Relaxed structures from a DFT study of one impact of a neutral 15 eV Ar atom on bare W(110); incident along the normal, on a line that passes 0.87 Å from W at the top and 0.84 Å from W 2.1 Å below the top

They can include metastable forms, forms that only their symmetry keeps from distorting, and reference structures, such as a clean host or a free molecule. Many lattices were held, and may come from another functional. Learned potentials proposed many of the starting structures, and made any amorphous part.

A slab (130 W atoms), relaxed in r2SCAN with the first 26 atoms held:
130
Lattice="8.5786 -10.7839 0 13.821 4.044 0 0 0 22.9" pbc="T T F"
W 10.008 -10.11 2
W 7.626 -8.762 2
W 12.868 -8.762 2
W 10.485 -7.414 2
W 15.727 -7.414 2
W 8.102 -6.066 2
W 13.345 -6.066 2
W 18.587 -6.066 2
W 5.719 -4.718 2
W 10.962 -4.718 2
W 16.204 -4.718 2
W 3.336 -3.37 2
W 8.579 -3.37 2
W 13.821 -3.37 2
W 19.064 -3.37 2
W 6.196 -2.022 2
W 11.438 -2.022 2
W 16.681 -2.022 2
W 3.813 -0.674 2
W 9.055 -0.674 2
W 14.298 -0.674 2
W 6.672 0.674 2
W 11.915 0.674 2
W 9.532 2.022 2
W 14.774 2.022 2
W 12.391 3.37 2
W 9.055 -8.088 4.15
W 11.914 -6.74 4.15
W 14.774 -5.392 4.15
W 17.634 -4.044 4.15
W 4.766 -2.696 4.15
W 7.625 -1.348 4.15
W 10.485 0 4.15
W 13.344 1.348 4.15
W 11.438 -9.436 4.15
W 14.297 -8.088 4.15
W 6.672 -6.74 4.15
W 17.157 -6.74 4.15
W 4.289 -5.392 4.15
W 9.532 -5.392 4.15
W 20.017 -5.392 4.15
W 7.149 -4.044 4.15
W 12.391 -4.044 4.15
W 10.008 -2.696 4.15
W 15.25 -2.696 4.15
W 2.383 -1.348 4.15
W 12.868 -1.348 4.15
W 0 0 4.15
W 5.242 0 4.15
W 15.727 0 4.15
W 8.102 1.348 4.15
W 10.961 2.696 4.15
W 10.008 -10.109 6.391
W 7.625 -8.762 6.391
W 12.867 -8.761 6.391
W 10.484 -7.414 6.391
W 15.727 -7.414 6.391
W 8.102 -6.066 6.391
W 13.344 -6.066 6.391
W 18.586 -6.065 6.391
W 5.719 -4.717 6.391
W 10.961 -4.717 6.391
W 16.204 -4.717 6.391
W 3.336 -3.37 6.391
W 8.578 -3.369 6.391
W 13.821 -3.37 6.391
W 19.063 -3.369 6.391
W 6.195 -2.022 6.391
W 11.438 -2.022 6.391
W 16.68 -2.022 6.391
W 3.813 -0.674 6.391
W 9.055 -0.674 6.39
W 14.297 -0.673 6.391
W 6.672 0.675 6.391
W 11.914 0.675 6.391
W 9.531 2.022 6.391
W 14.774 2.023 6.391
W 12.391 3.37 6.391
W 11.438 -9.435 8.634
W 9.055 -8.087 8.634
W 14.297 -8.087 8.634
W 6.672 -6.739 8.635
W 11.914 -6.74 8.634
W 17.157 -6.739 8.635
W 4.289 -5.391 8.634
W 9.531 -5.391 8.635
W 14.774 -5.391 8.634
W 20.016 -5.392 8.635
W 7.148 -4.043 8.634
W 12.391 -4.044 8.634
W 17.634 -4.044 8.634
W 4.765 -2.695 8.634
W 10.008 -2.695 8.634
W 15.25 -2.695 8.634
W 2.382 -1.347 8.635
W 7.625 -1.348 8.634
W 12.868 -1.347 8.635
W 0 0.001 8.634
W 5.242 0.001 8.635
W 10.485 0.001 8.634
W 15.727 0 8.635
W 8.102 1.348 8.634
W 13.344 1.348 8.634
W 10.961 2.697 8.634
W 10.008 -10.109 10.787
W 7.625 -8.761 10.788
W 12.867 -8.761 10.787
W 10.484 -7.413 10.788
W 15.727 -7.413 10.787
W 8.101 -6.065 10.787
W 13.344 -6.065 10.787
W 18.587 -6.065 10.787
W 5.718 -4.717 10.787
W 10.961 -4.717 10.787
W 16.204 -4.717 10.787
W 3.336 -3.369 10.788
W 8.578 -3.369 10.787
W 13.821 -3.369 10.788
W 19.063 -3.369 10.788
W 6.195 -2.021 10.788
W 11.437 -2.021 10.787
W 16.68 -2.022 10.788
W 3.812 -0.674 10.787
W 9.055 -0.673 10.788
W 14.297 -0.673 10.787
W 6.672 0.675 10.787
W 11.914 0.675 10.787
W 9.532 2.023 10.788
W 14.774 2.023 10.788
W 12.391 3.37 10.788
